Relaxed surfaces of Cu3Al (Fm-3m)

Miller indices refer to the conventional cell with roughly a = 5.8 Å. A slab's termination, or an adsorbate's site, needn't be the most stable one. Unless it was free, the lattice is the bulk crystal's, which may come from another functional.

A (110) slab with CO2H added as an adsorbate (Al8CCu24HO2), relaxed in r2SCAN with the first 16 atoms held:
36
Lattice="4.0882 5.7816 0 -4.0882 5.7816 0 0 0 20.2723" pbc="T T F"
Al 0 2.891 5.585
Al 0 8.672 5.585
Cu 0 0 5.887
Cu -2.044 4.228 5.936
Cu 2.044 4.228 5.936
Cu 0 5.782 5.887
Cu -2.044 7.335 5.936
Cu 2.044 7.335 5.936
Cu 0 1.558 7.759
Cu 0 4.223 7.759
Cu 0 7.34 7.759
Cu 0 10.005 7.759
Al -2.044 5.782 7.854
Al 2.044 5.782 7.854
Cu -2.044 2.891 8.103
Cu 2.044 2.891 8.103
Cu 0.005 5.783 9.643
Cu 4.078 5.784 9.644
Al 0.011 2.901 9.901
Al -0.017 8.682 9.901
Cu -2.047 4.47 10.047
Cu 2.041 7.117 9.992
Cu 2.041 4.404 10.065
Cu -2.047 7.113 10.127
Cu -0.03 1.325 11.767
Cu -0.009 4.481 11.81
Cu 0.022 7.105 11.767
Cu 0.001 10.26 11.81
Cu -2.048 2.898 11.887
Cu 2.039 2.946 12.07
Al 2.04 5.798 12.205
Al -2.047 5.701 12.387
C -2.073 7.879 13.82
O -2.061 6.616 14.005
H 1.974 3.712 14.745
O -2.105 8.55 14.96

A (110) slab with CO2H added as an adsorbate (Al8CCu24HO2), relaxed in r2SCAN with the first 16 atoms held:
36
Lattice="4.0882 5.7816 0 -4.0882 5.7816 0 0 0 20.2723" pbc="T T F"
Al 0 2.891 5.585
Al 0 8.672 5.585
Cu 0 0 5.887
Cu -2.044 4.228 5.936
Cu 2.044 4.228 5.936
Cu 0 5.782 5.887
Cu -2.044 7.335 5.936
Cu 2.044 7.335 5.936
Cu 0 1.558 7.759
Cu 0 4.223 7.759
Cu 0 7.34 7.759
Cu 0 10.005 7.759
Al -2.044 5.782 7.854
Al 2.044 5.782 7.854
Cu -2.044 2.891 8.103
Cu 2.044 2.891 8.103
Cu -4.087 5.781 9.63
Cu -0.002 5.781 9.631
Al -0.008 2.887 9.899
Al 0.007 8.669 9.898
Cu 2.044 4.462 9.986
Cu -2.044 7.089 10.059
Cu 2.044 7.141 10.052
Cu -2.044 4.436 10.155
Cu 0.007 1.302 11.792
Cu 0.03 4.477 11.757
Cu -0.008 7.084 11.791
Cu -0.031 10.258 11.757
Cu 2.043 2.901 11.87
Cu 2.044 8.57 12.034
Al 2.043 5.772 12.223
Al -2.045 5.855 12.371
O -2.044 3.471 13.973
C -2.042 4.715 14.07
O -2.038 5.241 15.295
H -2.039 4.504 15.932

A (110) slab with CO2H added as an adsorbate (Al8CCu24HO2), relaxed in r2SCAN with the first 16 atoms held:
36
Lattice="4.0882 5.7816 0 -4.0882 5.7816 0 0 0 20.2723" pbc="T T F"
Al 0 2.891 5.585
Al 0 8.672 5.585
Cu 0 0 5.887
Cu -2.044 4.228 5.936
Cu 2.044 4.228 5.936
Cu 0 5.782 5.887
Cu -2.044 7.335 5.936
Cu 2.044 7.335 5.936
Cu 0 1.558 7.759
Cu 0 4.223 7.759
Cu 0 7.34 7.759
Cu 0 10.005 7.759
Al -2.044 5.782 7.854
Al 2.044 5.782 7.854
Cu -2.044 2.891 8.103
Cu 2.044 2.891 8.103
Cu 0.009 5.777 9.623
Cu 4.084 5.777 9.623
Al 0.001 2.899 9.904
Al 0.004 8.681 9.904
Cu 2.046 7.098 9.986
Cu 2.046 4.405 10.079
Cu -2.042 4.491 10.069
Cu -2.042 7.13 10.141
Cu -0.023 1.298 11.752
Cu -0.012 4.492 11.789
Cu 0.03 7.078 11.752
Cu 0.019 10.275 11.789
Cu 2.047 8.665 11.863
Cu 2.048 2.91 12.059
Al 2.047 5.799 12.225
Al -2.041 5.763 12.433
O -2.037 8.459 14.068
O -2.039 6.21 14.21
C -2.037 7.392 14.7
H -2.035 7.438 15.796

A (110) slab with CO2H added as an adsorbate (Al8CCu24HO2), relaxed in r2SCAN with the first 16 atoms held:
36
Lattice="4.0882 5.7816 0 -4.0882 5.7816 0 0 0 20.2723" pbc="T T F"
Al 0 2.891 5.585
Al 0 8.672 5.585
Cu 0 0 5.887
Cu -2.044 4.228 5.936
Cu 2.044 4.228 5.936
Cu 0 5.782 5.887
Cu -2.044 7.335 5.936
Cu 2.044 7.335 5.936
Cu 0 1.558 7.759
Cu 0 4.223 7.759
Cu 0 7.34 7.759
Cu 0 10.005 7.759
Al -2.044 5.782 7.854
Al 2.044 5.782 7.854
Cu -2.044 2.891 8.103
Cu 2.044 2.891 8.103
Cu 0 0 9.643
Cu 0.001 5.782 9.627
Al 0 2.982 9.867
Al 0 8.581 9.867
Cu -2.051 4.473 10.08
Cu 2.052 4.473 10.081
Cu -2.051 7.09 10.08
Cu 2.052 7.09 10.081
Cu 0.002 1.415 11.675
Cu 0.002 10.148 11.675
Cu -2.042 2.891 11.907
Cu 0.002 4.505 11.85
Cu 0.002 7.058 11.85
Cu -2.042 8.672 11.907
Al -2.087 5.782 12.409
Al 2.091 5.782 12.409
O -2.951 5.782 14.109
O 2.954 5.782 14.108
C -4.087 5.782 14.655
H -4.087 5.782 15.752
